Relaxed surfaces of Co3Pd (R-3m)

Miller indices refer to the conventional cell with roughly a = 2.5 Å, c = 50.0 Å. A slab's termination, or an adsorbate's site, needn't be the most stable one. Unless it was free, the lattice is the bulk crystal's, which may come from another functional.

A (0001) slab (6 Co and 2 Pd atoms, net moment 12 μB), relaxed in r2SCAN:
8
Lattice="2.5816 0 0 -1.2908 2.2358 0 0 0 28.5132" pbc="T T F"
Pd 0 0 7.15
Co 1.291 0.745 9.3
Co 0 1.491 11.269
Co 0 0 13.265
Co 1.291 0.745 15.248
Co 0 1.491 17.244
Co 0 0 19.213
Pd 1.291 0.745 21.363

A (0001) slab with H added as an adsorbate (42 Co, 1 H and 14 Pd atoms, net moment 83.4 μB), relaxed in r2SCAN with the first 28 atoms held:
57
Lattice="-1.2908 6.7073 0 -6.4541 2.2358 0 0 0 28.5132" pbc="T T F"
Pd 0 0 5.9
Pd -3.872 2.236 5.9
Pd -1.291 2.236 5.9
Pd -5.163 4.472 5.9
Pd -2.582 4.472 5.9
Pd -6.454 6.707 5.9
Pd -3.872 6.707 5.9
Co -1.291 0.745 8.05
Co -5.163 2.981 8.05
Co -2.582 2.981 8.05
Co -6.454 5.217 8.05
Co -3.872 5.217 8.05
Co -1.291 5.217 8.05
Co -5.163 7.453 8.05
Co -2.582 1.491 10.019
Co -6.454 3.726 10.019
Co -3.872 3.726 10.019
Co -1.291 3.726 10.019
Co -5.163 5.962 10.019
Co -2.582 5.962 10.019
Co -6.454 8.198 10.019
Co 0 0 12.015
Co -3.872 2.236 12.015
Co -1.291 2.236 12.015
Co -5.163 4.472 12.015
Co -2.582 4.472 12.015
Co -6.454 6.707 12.015
Co -3.872 6.707 12.015
Co -1.288 0.744 14
Co -5.165 2.979 14
Co -2.582 2.981 13.998
Co -6.453 5.215 14.001
Co -3.872 5.219 14.001
Co -1.291 5.22 14
Co -5.165 7.452 14.001
Co -2.582 1.488 15.99
Co -6.454 3.718 16.006
Co -3.875 3.727 15.99
Co -1.289 3.728 15.99
Co -5.163 5.962 15.998
Co -2.574 5.966 16.006
Co -6.461 8.202 16.006
Co -3.853 2.248 17.946
Co -1.311 2.246 17.946
Co -2.581 4.449 17.946
Co 0 0 18.003
Co -5.134 4.481 17.963
Co -6.461 6.677 17.963
Co -3.895 6.728 17.963
Pd -2.582 2.981 20.099
Pd -6.454 5.22 20.095
Pd -3.875 5.215 20.095
Pd -5.161 7.451 20.095
Pd -1.306 0.754 20.185
Pd -5.148 2.99 20.185
Pd -1.291 5.199 20.185
H 0 0 21.178

A (0001) slab with S added as an adsorbate (42 Co, 14 Pd and 1 S atoms, net moment 83.7 μB), relaxed in r2SCAN with the first 28 atoms held:
57
Lattice="-1.2908 6.7073 0 -6.4541 2.2358 0 0 0 28.5132" pbc="T T F"
Pd 0 0 5.9
Pd -3.872 2.236 5.9
Pd -1.291 2.236 5.9
Pd -5.163 4.472 5.9
Pd -2.582 4.472 5.9
Pd -6.454 6.707 5.9
Pd -3.872 6.707 5.9
Co -1.291 0.745 8.05
Co -5.163 2.981 8.05
Co -2.582 2.981 8.05
Co -6.454 5.217 8.05
Co -3.872 5.217 8.05
Co -1.291 5.217 8.05
Co -5.163 7.453 8.05
Co -2.582 1.491 10.019
Co -6.454 3.726 10.019
Co -3.872 3.726 10.019
Co -1.291 3.726 10.019
Co -5.163 5.962 10.019
Co -2.582 5.962 10.019
Co -6.454 8.198 10.019
Co 0 0 12.015
Co -3.872 2.236 12.015
Co -1.291 2.236 12.015
Co -5.163 4.472 12.015
Co -2.582 4.472 12.015
Co -6.454 6.707 12.015
Co -3.872 6.707 12.015
Co -1.295 0.748 14
Co -5.162 2.98 14.001
Co -2.582 2.976 14
Co -6.456 5.216 14.001
Co -3.872 5.218 14.001
Co -1.291 5.217 14.005
Co -5.159 7.455 14
Co -2.582 1.491 16.01
Co -6.458 3.725 15.997
Co -3.87 3.724 15.997
Co -1.296 3.716 15.995
Co -5.162 5.966 15.997
Co -2.587 5.972 15.995
Co -6.443 8.198 15.995
Co -5.163 4.472 17.945
Co -2.573 4.499 17.949
Co -6.482 6.701 17.949
Co -7.725 8.922 17.949
Co -3.913 2.254 17.971
Co -1.255 2.261 17.971
Co -3.868 6.663 17.971
Pd -1.271 0.734 20.134
Pd -5.169 2.987 20.123
Pd -2.582 3.004 20.134
Pd -6.446 5.219 20.123
Pd -3.874 5.209 20.123
Pd -1.291 5.217 20.094
Pd -5.183 7.441 20.134
S -2.582 1.491 21.887

A (0001) slab with S added as an adsorbate (42 Co, 14 Pd and 1 S atoms, net moment 83.9 μB), relaxed in r2SCAN with the first 28 atoms held:
57
Lattice="-1.2908 6.7073 0 -6.4541 2.2358 0 0 0 28.5132" pbc="T T F"
Pd 0 0 5.9
Pd -3.872 2.236 5.9
Pd -1.291 2.236 5.9
Pd -5.163 4.472 5.9
Pd -2.582 4.472 5.9
Pd -6.454 6.707 5.9
Pd -3.872 6.707 5.9
Co -1.291 0.745 8.05
Co -5.163 2.981 8.05
Co -2.582 2.981 8.05
Co -6.454 5.217 8.05
Co -3.872 5.217 8.05
Co -1.291 5.217 8.05
Co -5.163 7.453 8.05
Co -2.582 1.491 10.019
Co -6.454 3.726 10.019
Co -3.872 3.726 10.019
Co -1.291 3.726 10.019
Co -5.163 5.962 10.019
Co -2.582 5.962 10.019
Co -6.454 8.198 10.019
Co 0 0 12.015
Co -3.872 2.236 12.015
Co -1.291 2.236 12.015
Co -5.163 4.472 12.015
Co -2.582 4.472 12.015
Co -6.454 6.707 12.015
Co -3.872 6.707 12.015
Co -1.29 0.743 14.002
Co -5.16 2.981 14.002
Co -2.584 2.978 14.002
Co -6.454 5.217 14.004
Co -3.871 5.218 14.002
Co -1.293 5.217 14.002
Co -5.164 7.456 14.002
Co -2.584 1.489 16.004
Co -6.45 3.726 15.996
Co -3.87 3.725 16.004
Co -1.293 3.723 15.996
Co -5.165 5.965 15.996
Co -2.582 5.962 15.998
Co -6.454 8.201 16.004
Co -3.872 2.236 17.942
Co -0.031 0.02 17.972
Co -1.28 2.239 17.963
Co -5.172 4.479 17.963
Co -2.549 4.488 17.972
Co -6.457 6.696 17.963
Co -3.875 6.671 17.972
Pd -1.294 0.743 20.111
Pd -6.454 5.217 20.105
Pd -3.869 5.216 20.111
Pd -1.292 5.221 20.111
Pd -5.188 2.995 20.171
Pd -2.557 2.995 20.171
Pd -5.163 7.424 20.171
S -3.872 2.236 21.923
